RbMg4P3 (P4/mmm)

This crystal was built from RbMg4Sb3 (P4/mmm; itself a constructed crystal) by replacing Sb by P.

The geometry is from r2SCAN (VASP, 450 eV cutoff) under symmetry constraints. Single-point runs followed with the hybrid HSE06 (VASP). Values from PBEsol (VASP) follow a separate relaxation.

Computing times, on virtual CPUs of a shared AMD EPYC server
Method | k-points | One run
r2SCAN (VASP) | 5×5×2 | not given
PBEsol (VASP) | 5×5×2 | not given
r2SCAN+D4 (VASP) | 5×5×2 | not given
TASK (GPAW) | 5×5×2 | 3.8 min on 2 CPUs
HSE03 (VASP) | 3×3×1 | not given
HSE06 (VASP) | 4×4×2 | not given
One run is the wall time to compute the 8-atom cell from scratch, at fixed geometry with those k-points, plus any analysis of its bands, orbitals and charges, which differs between methods. Semilocal runs correct the energies, forces and stresses of HSE06 (VASP) for a coarse k-mesh, and a single run's time leaves them out.

The formation energy's elemental references include orthorhombic P. For the thermal conductivity, force constants were fitted to randomly displaced supercells, with k-meshes of their own, for the phonons' Boltzmann equation with three-phonon, four-phonon and isotope scattering. The crystal is perfect, ordered and at its 0 K volume, and conduction and scattering by electrons are left out. With r2SCAN or PBEsol, half of about 90 measured crystals came within a fifth and nine in ten within a factor of 2, not counting the softest and most anharmonic, for which no value is given. Heat that tunnels between modes is added, by Wigner's formula. Where no program gave Born charges under r2SCAN, PBEsol's were used, which in eleven tests changed a value by up to 4%. The HSE06 k-mesh is coarse, which can put its gap about 0.05 eV off.

The crystal is tetragonal (P4/mmm). Its primitive cell in extended XYZ format, in Å:
8
Lattice="4.3463 0 0 0 4.3463 0 0 0 10.2896" pbc="T T T"
Mg 0 2.173 3.519
Mg 0 2.173 6.771
Mg 2.173 0 3.519
Mg 2.173 0 6.771
Rb 0 0 0
P 0 0 5.145
P 2.173 2.173 2.264
P 2.173 2.173 8.026

Method | Band gap (eV) | Formation energy (eV/atom) | Volume per atom (Å³) | Mean lattice thermal conductivity at 300 K (W/(m K))
r2SCAN | 1.67 | −0.793 | 24.30 | 2.94
HSE06 | 1.98 | n/a | n/a | n/a
PBEsol | 1.19 | −0.635 | 23.89 | 2.33

In r2SCAN the gap is indirect; the valence edge is mainly P p; the conduction edge is mainly Mg p and P s.

At 0 K, r2SCAN finds no imaginary vibration at the zone centre.